Relaxed structures from a DFT study of an adlayer of CoCp on Si-terminated CoSi2(111)

They can include metastable forms and reference structures, such as a clean host or a free molecule. Learned potentials proposed many of the starting structures, and made any amorphous part.

A slab (C25Co53H25Si96), relaxed in rev-vdW-DF2 with the first 72 atoms held:
199
Lattice="13.1029 0 0 -6.5515 11.3475 0 0 0 30" pbc="T T F"
Si 4.368 0 6
Si 10.919 0 6
Si 1.092 1.891 6
Si 7.643 1.891 6
Si -2.184 3.783 6
Si 4.368 3.783 6
Si 1.092 5.674 6
Si 7.643 5.674 6
Si -2.184 7.565 6
Si 4.368 7.565 6
Si -5.46 9.456 6
Si 1.092 9.456 6
Co 2.184 0 6.772
Co 8.735 0 6.772
Co -1.092 1.891 6.772
Co 5.46 1.891 6.772
Co 2.184 3.783 6.772
Co 8.735 3.783 6.772
Co -1.092 5.674 6.772
Co 5.459 5.674 6.772
Co -4.368 7.565 6.772
Co 2.184 7.565 6.772
Co -1.092 9.456 6.772
Co 5.459 9.456 6.772
Si 0 0 7.544
Si 6.551 0 7.544
Si 3.276 1.891 7.544
Si 9.827 1.891 7.544
Si 0 3.783 7.544
Si 6.551 3.783 7.544
Si -3.276 5.674 7.544
Si 3.276 5.674 7.544
Si 0 7.565 7.544
Si 6.551 7.565 7.544
Si -3.276 9.456 7.544
Si 3.276 9.456 7.544
Si 2.184 0 9.088
Si 8.735 0 9.088
Si -1.092 1.891 9.088
Si 5.46 1.891 9.088
Si 2.184 3.783 9.088
Si 8.735 3.783 9.088
Si -1.092 5.674 9.088
Si 5.459 5.674 9.088
Si -4.368 7.565 9.088
Si 2.184 7.565 9.088
Si -1.092 9.456 9.088
Si 5.459 9.456 9.088
Co 0 0 9.861
Co 6.551 0 9.861
Co 3.276 1.891 9.861
Co 9.827 1.891 9.861
Co 0 3.783 9.861
Co 6.551 3.783 9.861
Co -3.276 5.674 9.861
Co 3.276 5.674 9.861
Co 0 7.565 9.861
Co 6.551 7.565 9.861
Co -3.276 9.456 9.861
Co 3.276 9.456 9.861
Si 4.368 0 10.633
Si 10.919 0 10.633
Si 1.092 1.891 10.633
Si 7.643 1.891 10.633
Si -2.184 3.783 10.633
Si 4.368 3.783 10.633
Si 1.092 5.674 10.633
Si 7.643 5.674 10.633
Si -2.184 7.565 10.633
Si 4.368 7.565 10.633
Si -5.46 9.456 10.633
Si 1.092 9.456 10.633
Si -0.001 0.008 12.173
Si 3.285 1.881 12.178
Si 9.829 1.874 12.169
Si 0.008 3.78 12.178
Si 6.553 3.776 12.181
Si 3.272 5.684 12.17
Si 9.812 5.664 12.186
Si 0 7.556 12.174
Si 6.516 7.563 12.186
Si 3.27 9.434 12.17
Si -3.286 9.452 12.179
Si -0.001 11.332 12.182
Co 7.649 1.879 12.943
Co 4.362 3.789 12.914
Co 10.918 3.766 12.939
Co -2.189 7.562 12.94
Co 1.103 9.445 12.936
Co 7.623 9.456 12.923
Co 4.368 11.319 12.941
Co 1.115 1.891 12.956
Co 1.102 5.678 12.976
Co 7.612 5.681 12.951
Co 4.34 7.564 13.005
Co -2.188 11.334 12.953
Si -1.078 1.895 13.695
Si 5.465 1.886 13.689
Si 2.194 3.777 13.741
Si 8.733 3.783 13.695
Si -1.109 5.665 13.706
Si 8.729 7.563 13.693
Si -1.086 9.443 13.716
Si -4.369 11.339 13.726
Si 2.173 11.346 13.733
Si 5.436 5.678 13.756
Si 2.177 7.576 13.796
Si 5.452 9.433 13.768
Si 10.904 0.015 15.151
Si 7.664 1.883 15.247
Si 4.361 3.77 15.161
Si 1.123 5.683 15.218
Si 7.6 5.669 15.248
Si -2.186 7.547 15.236
Si 7.614 9.447 15.174
Si 1.118 9.475 15.199
Si -2.19 11.316 15.244
Si 1.109 1.888 15.253
Si 10.907 3.755 15.253
Si 4.311 7.566 15.326
Co -1.058 1.91 15.986
Co 5.431 1.906 15.987
Co 8.729 3.779 16
Co -1.113 5.653 15.996
Co 8.693 7.589 16.001
Co -1.036 9.416 16.046
Co 2.273 3.779 16.094
Co 5.346 5.615 16.114
Co 5.52 9.421 16.128
Co -4.404 11.28 16.073
Co 2.163 11.337 16.077
Co 2.129 7.668 16.201
Si 6.525 0.034 16.587
Si 3.269 1.825 16.643
Si 6.587 3.765 16.624
Si 9.796 5.678 16.607
Si -3.22 9.417 16.626
Si 0.015 3.748 16.691
Si 6.53 7.489 16.668
Si 0.04 0.016 16.797
Si 3.209 5.715 16.94
Si -0.083 7.53 16.873
Si 3.29 9.483 16.894
Si 9.817 1.996 16.974
Co 10.967 0.044 17.336
Co 0.983 5.637 17.537
Co 4.499 3.615 17.794
Co -5.328 9.335 17.801
Co 0.937 9.569 17.807
H 10.957 3.321 18.564
C 10.33 2.484 18.913
H -1.89 5.414 19.037
H 12.034 1.005 19.198
H 8.191 0.494 19.346
H 6.522 2.209 19.276
H 0.358 3.952 19.267
H -3.859 7.426 19.347
H -0.97 11.127 19.258
H 3.96 1.284 19.384
C 4.275 2.324 19.42
C 5.62 2.807 19.373
C -4.522 8.284 19.426
C -0.126 10.45 19.361
C 1.252 10.833 19.419
C 11.044 1.337 19.516
C 5.574 4.232 19.486
H 6.436 4.894 19.484
C 0.292 5.019 19.53
H 6.534 7.349 19.496
C 7.151 8.245 19.482
H -1.09 8.414 19.499
C -0.196 9.029 19.486
C -4.121 9.655 19.484
H -3.096 10.017 19.494
H 2.322 3.403 19.625
C 3.403 3.446 19.566
C 4.206 4.627 19.605
C 1.138 8.535 19.628
C 2.027 9.646 19.594
C 6.673 9.588 19.581
H 5.63 9.893 19.622
C -5.301 10.461 19.573
H 1.224 0.199 19.651
H 8.556 3.616 19.703
C -1.066 5.549 19.735
H 3.838 5.642 19.73
H 1.408 7.49 19.739
H 3.107 9.61 19.705
C 9.263 2.8 19.847
C 10.405 1.007 20.697
C 1.015 5.411 20.743
C 9.311 1.914 20.902
C -1.115 6.232 20.925
H 2.026 5.117 21.008
H -1.981 6.754 21.336
H 10.69 0.207 21.381
C 0.176 6.141 21.556
H 8.627 1.887 21.75
H 0.439 6.571 22.522

A slab (C30Co54H30Si96), relaxed in rev-vdW-DF2 with the first 72 atoms held:
210
Lattice="13.1029 0 0 -6.5515 11.3475 0 0 0 30" pbc="T T F"
Si 4.368 0 6
Si 10.919 0 6
Si 1.092 1.891 6
Si 7.643 1.891 6
Si -2.184 3.783 6
Si 4.368 3.783 6
Si 1.092 5.674 6
Si 7.643 5.674 6
Si -2.184 7.565 6
Si 4.368 7.565 6
Si -5.46 9.456 6
Si 1.092 9.456 6
Co 2.184 0 6.772
Co 8.735 0 6.772
Co -1.092 1.891 6.772
Co 5.46 1.891 6.772
Co 2.184 3.783 6.772
Co 8.735 3.783 6.772
Co -1.092 5.674 6.772
Co 5.459 5.674 6.772
Co -4.368 7.565 6.772
Co 2.184 7.565 6.772
Co -1.092 9.456 6.772
Co 5.459 9.456 6.772
Si 0 0 7.544
Si 6.551 0 7.544
Si 3.276 1.891 7.544
Si 9.827 1.891 7.544
Si 0 3.783 7.544
Si 6.551 3.783 7.544
Si -3.276 5.674 7.544
Si 3.276 5.674 7.544
Si 0 7.565 7.544
Si 6.551 7.565 7.544
Si -3.276 9.456 7.544
Si 3.276 9.456 7.544
Si 2.184 0 9.088
Si 8.735 0 9.088
Si -1.092 1.891 9.088
Si 5.46 1.891 9.088
Si 2.184 3.783 9.088
Si 8.735 3.783 9.088
Si -1.092 5.674 9.088
Si 5.459 5.674 9.088
Si -4.368 7.565 9.088
Si 2.184 7.565 9.088
Si -1.092 9.456 9.088
Si 5.459 9.456 9.088
Co 0 0 9.861
Co 6.551 0 9.861
Co 3.276 1.891 9.861
Co 9.827 1.891 9.861
Co 0 3.783 9.861
Co 6.551 3.783 9.861
Co -3.276 5.674 9.861
Co 3.276 5.674 9.861
Co 0 7.565 9.861
Co 6.551 7.565 9.861
Co -3.276 9.456 9.861
Co 3.276 9.456 9.861
Si 4.368 0 10.633
Si 10.919 0 10.633
Si 1.092 1.891 10.633
Si 7.643 1.891 10.633
Si -2.184 3.783 10.633
Si 4.368 3.783 10.633
Si 1.092 5.674 10.633
Si 7.643 5.674 10.633
Si -2.184 7.565 10.633
Si 4.368 7.565 10.633
Si -5.46 9.456 10.633
Si 1.092 9.456 10.633
Si 0.004 0.004 12.178
Si 3.252 1.884 12.187
Si 9.827 1.885 12.178
Si 0.008 3.765 12.17
Si 6.546 3.783 12.189
Si 9.806 5.639 12.18
Si 3.279 5.676 12.177
Si 0.002 7.544 12.176
Si 6.546 7.563 12.176
Si -3.288 9.438 12.173
Si 3.279 9.44 12.186
Si -0.011 11.333 12.179
Co 7.642 1.881 12.927
Co -2.169 3.761 12.948
Co 4.357 3.778 12.926
Co -2.197 7.521 12.922
Co 1.099 9.443 12.932
Co -2.21 11.345 12.934
Co 4.37 11.346 12.928
Co 1.083 1.888 12.992
Co 1.102 5.653 12.955
Co 7.621 5.678 12.971
Co 4.374 7.557 12.977
Co 7.633 9.46 12.956
Si -1.107 9.432 13.64
Si 5.46 1.874 13.693
Si 8.727 3.783 13.714
Si -1.084 5.671 13.728
Si -4.364 7.561 13.712
Si 2.188 7.564 13.746
Si 5.43 9.455 13.748
Si 2.173 11.338 13.706
Si 2.179 0.008 13.772
Si -1.082 1.88 13.774
Si 2.187 3.753 13.767
Si 5.451 5.672 13.76
Si 10.909 0.019 15.191
Si 7.66 1.899 15.227
Si -2.127 3.813 15.19
Si 4.372 3.771 15.186
Si 1.132 5.625 15.188
Si -2.193 7.47 15.237
Si 1.033 9.447 15.236
Si 7.545 9.491 15.183
Si -2.177 11.313 15.238
Si 1.08 1.858 15.318
Si 7.653 5.746 15.292
Si 4.339 7.549 15.297
Co -1.18 9.372 15.89
Co 8.718 0.012 16.011
Co 5.483 1.871 15.981
Co 8.757 3.842 16.004
Co -1.031 5.677 16.044
Co -4.346 7.661 16.009
Co 12.004 1.837 16.142
Co 2.26 3.732 16.127
Co 5.417 5.646 16.11
Co 2.126 7.565 16.062
Co 5.379 9.511 16.093
Co -4.342 11.287 16.117
Si 3.317 1.81 16.625
Si 6.608 3.767 16.574
Si 3.19 9.435 16.614
Si 9.758 1.93 16.715
Si -3.298 5.736 16.796
Si 6.518 7.559 16.799
Si -0.081 11.179 16.806
Si 3.27 5.67 16.878
Si 6.56 11.315 16.881
Si 0.06 3.707 16.987
Si -0.063 7.716 17.011
Si -3.101 9.537 17.154
Co -2.18 3.782 17.455
Co 1.059 5.693 17.473
Co -5.395 9.385 17.488
Co 10.731 0.024 17.737
Co 4.554 3.596 17.732
Co -1.044 9.472 18.343
H -2.642 7.011 18.701
C -3.086 6.008 18.805
H 5.742 1.357 18.979
H 0.478 6.582 19.076
H -4.682 8.531 19.1
H 1.992 10.281 19.117
C 5.267 2.307 19.194
H 7.001 3.733 19.212
H 2.965 7.581 19.246
C 9.678 0.854 19.337
H 8.901 1.616 19.298
C 5.929 3.569 19.282
C -2.208 4.919 19.311
H -1.124 4.997 19.322
H 7.871 6.447 19.32
C 2.934 10.785 19.28
H 3.082 1.772 19.412
C 3.866 2.527 19.387
H 4.413 9.094 19.438
C 4.209 10.159 19.424
C 11.081 1.091 19.51
C 4.934 4.57 19.531
C 8.757 5.844 19.498
H 11.572 2.058 19.558
C 3.666 3.923 19.587
C 1.332 6.07 19.572
C 7.648 9.167 19.586
C 5.191 11.184 19.555
H 2.701 4.387 19.739
H 5.105 5.634 19.653
H 6.254 11.041 19.702
C 2.497 6.87 19.924
H 6.944 0.023 20.024
C -0.251 10.496 20.015
H 4.248 0.041 20.109
H 6.163 7.543 20.121
C -0.98 8.316 20.14
H 1.198 8.764 20.106
C 0.182 9.139 20.057
C -1.676 10.509 20.067
H -4.272 11.023 20.089
C 10.145 4.193 20.245
C -2.122 9.156 20.152
C 8.846 4.755 20.348
H -0.987 7.238 20.265
H -3.147 8.833 20.29
C 6.678 8.461 20.408
C -4.998 10.283 20.409
C 1.019 5.294 20.757
H 10.515 3.377 20.864
H 0.173 4.618 20.876
H 8.059 4.394 21.009
C 2.871 6.567 21.218
C 6.552 9.114 21.615
C -5.663 10.252 21.614
C 1.946 5.598 21.74
H 3.722 6.982 21.759
H 5.899 8.826 22.438
H -5.555 10.969 22.426
H 1.972 5.178 22.745

A slab (C30Co54H30Si96), relaxed in rev-vdW-DF2 with the first 72 atoms held:
210
Lattice="13.1029 0 0 -6.5515 11.3475 0 0 0 30" pbc="T T F"
Si 4.368 0 6
Si 10.919 0 6
Si 1.092 1.891 6
Si 7.643 1.891 6
Si -2.184 3.783 6
Si 4.368 3.783 6
Si 1.092 5.674 6
Si 7.643 5.674 6
Si -2.184 7.565 6
Si 4.368 7.565 6
Si -5.46 9.456 6
Si 1.092 9.456 6
Co 2.184 0 6.772
Co 8.735 0 6.772
Co -1.092 1.891 6.772
Co 5.46 1.891 6.772
Co 2.184 3.783 6.772
Co 8.735 3.783 6.772
Co -1.092 5.674 6.772
Co 5.459 5.674 6.772
Co -4.368 7.565 6.772
Co 2.184 7.565 6.772
Co -1.092 9.456 6.772
Co 5.459 9.456 6.772
Si 0 0 7.544
Si 6.551 0 7.544
Si 3.276 1.891 7.544
Si 9.827 1.891 7.544
Si 0 3.783 7.544
Si 6.551 3.783 7.544
Si -3.276 5.674 7.544
Si 3.276 5.674 7.544
Si 0 7.565 7.544
Si 6.551 7.565 7.544
Si -3.276 9.456 7.544
Si 3.276 9.456 7.544
Si 2.184 0 9.088
Si 8.735 0 9.088
Si -1.092 1.891 9.088
Si 5.46 1.891 9.088
Si 2.184 3.783 9.088
Si 8.735 3.783 9.088
Si -1.092 5.674 9.088
Si 5.459 5.674 9.088
Si -4.368 7.565 9.088
Si 2.184 7.565 9.088
Si -1.092 9.456 9.088
Si 5.459 9.456 9.088
Co 0 0 9.861
Co 6.551 0 9.861
Co 3.276 1.891 9.861
Co 9.827 1.891 9.861
Co 0 3.783 9.861
Co 6.551 3.783 9.861
Co -3.276 5.674 9.861
Co 3.276 5.674 9.861
Co 0 7.565 9.861
Co 6.551 7.565 9.861
Co -3.276 9.456 9.861
Co 3.276 9.456 9.861
Si 4.368 0 10.633
Si 10.919 0 10.633
Si 1.092 1.891 10.633
Si 7.643 1.891 10.633
Si -2.184 3.783 10.633
Si 4.368 3.783 10.633
Si 1.092 5.674 10.633
Si 7.643 5.674 10.633
Si -2.184 7.565 10.633
Si 4.368 7.565 10.633
Si -5.46 9.456 10.633
Si 1.092 9.456 10.633
Si 0.004 0.006 12.177
Si 3.252 1.887 12.186
Si 9.827 1.887 12.178
Si 0.007 3.766 12.168
Si 6.549 3.784 12.19
Si 9.808 5.638 12.181
Si 3.275 5.675 12.176
Si 0.004 7.547 12.176
Si 6.547 7.562 12.175
Si -3.283 9.437 12.171
Si 3.278 9.44 12.186
Si -0.01 11.336 12.179
Co 4.342 0 12.934
Co 10.921 0 12.925
Co 7.645 1.884 12.931
Co 4.358 3.781 12.926
Co -2.192 7.521 12.924
Co 1.099 9.447 12.934
Co 7.637 9.46 12.948
Co 1.082 1.889 12.99
Co -2.167 3.761 12.951
Co 1.098 5.656 12.957
Co 7.624 5.678 12.974
Co 4.374 7.553 12.974
Si -1.106 9.435 13.641
Si 5.462 1.878 13.692
Si 8.73 3.783 13.726
Si -1.088 5.669 13.738
Si -4.36 7.562 13.706
Si 2.187 7.566 13.745
Si 5.433 9.455 13.734
Si 2.173 11.34 13.71
Si 2.178 0.01 13.769
Si -1.083 1.881 13.775
Si 2.187 3.756 13.762
Si 5.456 5.672 13.761
Si 10.908 0.021 15.185
Si 7.665 1.901 15.237
Si -2.137 3.804 15.199
Si 4.374 3.776 15.185
Si 1.12 5.623 15.187
Si -2.19 7.464 15.244
Si 1.026 9.451 15.239
Si 7.551 9.488 15.174
Si -2.177 11.318 15.235
Si 1.076 1.862 15.315
Si 7.664 5.742 15.296
Si 4.338 7.544 15.29
Co -1.191 9.375 15.892
Co 8.721 0.012 16.019
Co 5.481 1.876 15.978
Co 8.757 3.839 16.02
Co -4.34 7.668 15.995
Co 12.001 1.83 16.144
Co 2.254 3.737 16.119
Co 5.424 5.644 16.114
Co -1.043 5.673 16.061
Co 2.125 7.568 16.061
Co 5.388 9.505 16.068
Co -4.344 11.286 16.119
Si 3.313 1.812 16.606
Si 6.602 3.762 16.594
Si 3.197 9.43 16.591
Si 9.764 1.921 16.746
Si -3.311 5.733 16.835
Si 6.517 7.568 16.773
Si -0.083 11.186 16.808
Si 3.278 5.677 16.874
Si 6.566 11.309 16.853
Si 0.066 3.709 17.003
Si -0.059 7.729 17.008
Si -3.094 9.587 17.183
Co -2.157 3.782 17.48
Co 1.08 5.708 17.467
Co -5.377 9.379 17.485
Co 4.51 3.584 17.731
Co 4.201 11.325 17.728
Co -1.034 9.499 18.346
C -3.27 6.142 18.823
H -3.065 7.215 18.877
H 5.818 1.421 18.984
C -2.143 5.199 19.035
H -1.114 5.523 19.05
H 0.493 6.597 19.059
H -4.667 8.289 19.098
H 1.913 10.471 19.076
C 5.261 2.324 19.198
H 3.118 1.611 19.31
C 3.838 2.428 19.331
C 5.811 3.634 19.342
H 6.865 3.886 19.303
H 4.154 8.949 19.313
C 4.093 10.03 19.348
C 2.914 10.832 19.263
C 9.849 0.856 19.384
H 9.176 1.709 19.394
C 11.275 0.89 19.535
C 8.702 5.547 19.52
C 7.631 8.893 19.549
C 5.204 10.905 19.508
H 11.912 1.764 19.61
C 3.517 3.797 19.553
C 4.731 4.543 19.566
C 1.252 5.973 19.582
H 7.72 6.006 19.594
H 2.952 7.439 19.566
H 6.242 10.621 19.601
C 10.446 4.059 19.678
H 2.514 4.186 19.672
H 4.809 5.611 19.732
H 6.04 7.296 19.72
H 6.921 0.07 20.032
C 9.068 4.316 20.006
C 0.208 9.181 20.047
C -0.255 10.529 20.017
H 4.224 0.03 20.13
C 2.392 6.692 20.124
C -0.936 8.334 20.141
H 1.233 8.829 20.079
C -1.68 10.512 20.078
H 11.048 3.298 20.165
C 6.549 8.144 20.179
C -2.093 9.149 20.165
H -0.922 7.257 20.271
H -3.108 8.806 20.319
H -4.325 10.659 20.397
C -5.096 9.907 20.534
H 8.437 3.634 20.576
H -0.076 4.451 20.619
C 0.792 5.106 20.656
C 2.62 6.263 21.415
C 6.294 8.673 21.422
C 7.201 9.773 21.643
C 1.623 5.281 21.747
H 3.42 6.598 22.076
H 5.533 8.334 22.125
H -5.875 10.398 22.534
H 1.539 4.766 22.703

A slab (C30Co54H30Si96), relaxed in rev-vdW-DF2 with the first 72 atoms held:
210
Lattice="13.1029 0 0 -6.5515 11.3475 0 0 0 30" pbc="T T F"
Si 4.368 0 6
Si 10.919 0 6
Si 1.092 1.891 6
Si 7.643 1.891 6
Si -2.184 3.783 6
Si 4.368 3.783 6
Si 1.092 5.674 6
Si 7.643 5.674 6
Si -2.184 7.565 6
Si 4.368 7.565 6
Si -5.46 9.456 6
Si 1.092 9.456 6
Co 2.184 0 6.772
Co 8.735 0 6.772
Co -1.092 1.891 6.772
Co 5.46 1.891 6.772
Co 2.184 3.783 6.772
Co 8.735 3.783 6.772
Co -1.092 5.674 6.772
Co 5.459 5.674 6.772
Co -4.368 7.565 6.772
Co 2.184 7.565 6.772
Co -1.092 9.456 6.772
Co 5.459 9.456 6.772
Si 0 0 7.544
Si 6.551 0 7.544
Si 3.276 1.891 7.544
Si 9.827 1.891 7.544
Si 0 3.783 7.544
Si 6.551 3.783 7.544
Si -3.276 5.674 7.544
Si 3.276 5.674 7.544
Si 0 7.565 7.544
Si 6.551 7.565 7.544
Si -3.276 9.456 7.544
Si 3.276 9.456 7.544
Si 2.184 0 9.088
Si 8.735 0 9.088
Si -1.092 1.891 9.088
Si 5.46 1.891 9.088
Si 2.184 3.783 9.088
Si 8.735 3.783 9.088
Si -1.092 5.674 9.088
Si 5.459 5.674 9.088
Si -4.368 7.565 9.088
Si 2.184 7.565 9.088
Si -1.092 9.456 9.088
Si 5.459 9.456 9.088
Co 0 0 9.861
Co 6.551 0 9.861
Co 3.276 1.891 9.861
Co 9.827 1.891 9.861
Co 0 3.783 9.861
Co 6.551 3.783 9.861
Co -3.276 5.674 9.861
Co 3.276 5.674 9.861
Co 0 7.565 9.861
Co 6.551 7.565 9.861
Co -3.276 9.456 9.861
Co 3.276 9.456 9.861
Si 4.368 0 10.633
Si 10.919 0 10.633
Si 1.092 1.891 10.633
Si 7.643 1.891 10.633
Si -2.184 3.783 10.633
Si 4.368 3.783 10.633
Si 1.092 5.674 10.633
Si 7.643 5.674 10.633
Si -2.184 7.565 10.633
Si 4.368 7.565 10.633
Si -5.46 9.456 10.633
Si 1.092 9.456 10.633
Si 13.098 0.002 12.177
Si 3.28 1.893 12.178
Si 9.833 1.873 12.172
Si 0.01 3.777 12.178
Si 6.548 3.765 12.171
Si 3.284 5.68 12.171
Si 9.815 5.67 12.181
Si 0 7.556 12.178
Si 6.519 7.563 12.189
Si 3.281 9.437 12.178
Si -3.285 9.458 12.185
Si -0.02 11.314 12.188
Co 7.64 1.846 12.914
Co -2.177 3.774 12.927
Co 1.104 5.678 12.941
Co 7.611 5.679 12.935
Co -2.184 7.566 12.937
Co 1.104 9.436 12.937
Co 7.629 9.453 12.927
Co 1.102 1.885 12.96
Co 4.372 3.793 12.95
Co 4.355 7.562 13.007
Co -2.201 11.346 12.971
Co 4.369 11.329 12.961
Si 8.721 3.77 13.637
Si 2.175 -0.001 13.749
Si -1.083 1.901 13.726
Si 5.469 1.886 13.712
Si 2.177 3.779 13.737
Si -1.104 5.666 13.703
Si 8.732 7.551 13.693
Si -1.092 9.453 13.729
Si 2.183 11.333 13.738
Si 5.455 5.683 13.786
Si 2.19 7.561 13.781
Si 5.459 9.434 13.779
Si 7.653 1.827 15.21
Si 4.342 3.782 15.186
Si 10.858 3.765 15.232
Si 7.627 5.639 15.241
Si 1.077 5.694 15.184
Si -2.184 7.555 15.239
Si 1.126 9.449 15.205
Si 7.647 9.444 15.185
Si 4.386 11.329 15.195
Si 4.367 0.035 15.278
Si 1.068 1.881 15.272
Si 4.341 7.536 15.337
Co 8.658 3.705 15.889
Co 5.495 1.932 16.012
Co 11.983 1.912 16.028
Co -1.162 5.661 15.997
Co 8.737 7.547 15.984
Co -1.036 9.469 16.043
Co 2.161 3.8 16.053
Co 5.544 9.431 16.132
Co -4.411 11.313 16.097
Co 2.194 11.299 16.079
Co 5.439 5.627 16.154
Co 2.152 7.589 16.174
Si 6.549 0.046 16.628
Si -0.056 3.776 16.646
Si 6.575 7.497 16.626
Si -3.226 9.425 16.601
Si 3.228 1.882 16.745
Si -0.061 7.537 16.73
Si 9.745 5.518 16.812
Si 3.319 9.449 16.844
Si 0.011 0.015 16.89
Si 9.753 2.033 16.994
Si 3.288 5.693 17.011
Si 6.725 3.917 17.119
Co 10.918 0.068 17.462
Co 4.412 3.68 17.487
Co 1 5.592 17.507
Co -5.295 9.283 17.761
Co 0.998 9.513 17.785
Co 8.797 3.841 18.326
H 5.678 2.327 18.85
H -0.507 3.585 18.758
C 0.235 4.382 18.946
H 3.843 0.478 19.011
H 10.558 1.095 19.009
H 8.933 7.031 18.965
H 0.078 1.767 19.064
C 4.672 2.577 19.225
H -1.236 6.059 19.213
C 8.473 7.976 19.214
H 8.088 0.475 19.33
H -2.883 9.384 19.328
H 6.287 7.444 19.383
C 7.069 8.201 19.39
C -3.96 9.229 19.355
C -0.054 10.256 19.44
C 1.277 10.773 19.418
H -0.958 10.858 19.441
C -0.298 5.612 19.524
C 1.414 8.472 19.544
C 0.029 8.833 19.506
C 2.181 9.667 19.49
H 3.263 9.725 19.526
C 11.343 0.596 19.622
C 3.948 1.364 19.638
H 2.02 3.152 19.599
H 1.819 7.468 19.576
H -0.812 8.149 19.552
C 6.875 9.591 19.62
C -4.955 10.23 19.59
H -4.783 11.291 19.726
C -0.499 1.273 19.84
C 1.384 4.014 19.782
H 5.92 10.08 19.78
C 10.078 3.676 20.038
C 8.065 4.821 20.032
C 9.486 4.968 19.976
H 7.328 5.617 20.047
H -3.063 5.899 19.986
H -1.968 3.439 20.089
C 9.019 2.731 20.157
C 7.787 3.426 20.158
H 9.16 1.675 20.338
H 6.813 2.981 20.316
C 4.604 3.464 20.387
H 5.039 4.461 20.439
C 0.432 5.888 20.677
C 1.482 4.923 20.811
C 10.962 0.061 20.91
C 3.527 1.513 20.936
C -0.129 1.126 21.167
H 3.469 10.936 21.173
C 3.931 2.819 21.398
H 0.24 6.702 21.375
H 2.993 0.777 21.536
H 0.78 1.512 21.624
H 2.242 4.93 21.588
C 11.952 0.382 21.832
H 3.734 3.215 22.393
H 11.932 0.137 22.893
